Relaxed structures: In0.125Al0.125Ga0.75As/GaAs0.8125P0.1875 on GaAs(001)

Each layer is strained to the substrate's lattice, and an alloy is one quasirandom cell.

A superlattice of the two layers (Al3As44Ga41In4P4), relaxed in r2SCAN:
96
Lattice="7.9917 0 0 0 7.9917 0 0 0 34.0002" pbc="T T T"
Al 0.024 0.016 0.72
In 0.025 3.979 0.722
Ga 3.969 4.022 0.713
Ga 3.974 7.965 0.714
As 5.995 0.088 2.08
As 5.896 3.908 2.168
As 2 7.981 2.183
As 2.092 4.006 2.268
Ga 2.023 1.98 3.63
Ga 5.966 1.977 3.621
In 5.986 6.016 3.632
Ga 2.016 6.011 3.655
As 7.989 1.995 5.03
As 3.996 1.981 5.071
As 0.089 5.994 5.135
As 3.915 6.002 5.155
Ga 0.015 0.022 6.499
Ga 3.984 0.015 6.507
Ga 0.013 3.972 6.498
Ga 3.983 3.974 6.505
As 2.01 0.016 7.914
As 1.998 3.982 7.931
As 5.993 3.995 7.912
As 5.983 7.99 7.895
Ga 2.011 1.989 9.322
Ga 5.976 1.986 9.318
Ga 2.014 6.006 9.323
Al 5.979 6.004 9.324
As 0.009 1.91 10.676
As 7.991 6.089 10.695
As 3.98 2 10.757
As 3.996 5.991 10.781
Al 0.022 0.017 12.184
Ga 3.978 0.016 12.192
In 0.021 3.987 12.198
Ga 3.972 3.979 12.199
As 1.998 0.004 13.649
As 6 0.097 13.556
As 5.898 3.905 13.657
As 2.09 4.001 13.745
Ga 2.014 1.98 15.114
Ga 5.978 1.975 15.11
Ga 2.026 6.02 15.118
In 5.978 6.024 15.107
As 0 1.994 16.524
As 3.996 1.972 16.547
As 0.095 5.998 16.591
As 3.91 6.015 16.638
Ga 0.019 0.007 17.975
Ga 3.977 0.02 18.01
Ga 0.018 3.988 17.967
Ga 3.979 3.973 17.966
As 1.993 0.014 19.417
As 2.001 3.982 19.398
As 5.992 4.002 19.359
As 5.999 7.985 19.376
Ga 1.992 2.002 20.812
Ga 6 2.001 20.766
Ga 2.038 5.99 20.807
Ga 5.956 5.99 20.798
As 4.007 1.999 22.174
As 7.981 2.001 22.2
P 3.999 5.993 22.158
As 7.991 5.992 22.182
Ga 4 4.044 23.526
Ga 4 7.943 23.526
Ga 7.989 4.002 23.597
Ga 7.989 7.986 23.597
As 2.022 4.003 24.963
As 5.971 4.005 24.968
As 2.023 7.984 24.967
As 5.97 7.983 24.971
Ga 2.052 2.001 26.37
Ga 5.94 2.001 26.37
Ga 2.045 5.991 26.379
Ga 5.947 5.991 26.379
P 3.997 2.005 27.726
As 7.991 2 27.742
P 3.998 5.986 27.722
As 7.989 5.991 27.735
Ga 3.998 7.988 29.015
Ga 3.998 3.999 29.052
Ga 7.987 7.98 29.142
Ga 7.988 4.006 29.15
As 2.029 4.014 30.504
As 5.961 4.006 30.521
As 2.046 7.972 30.468
As 5.942 7.981 30.486
Ga 2.032 1.982 31.845
Ga 5.952 1.983 31.891
Ga 2.074 6.009 31.93
Ga 5.912 6.009 31.938
As 0.02 1.902 33.199
As 0.001 6.088 33.238
As 3.966 1.997 33.321
P 3.989 5.995 33.357
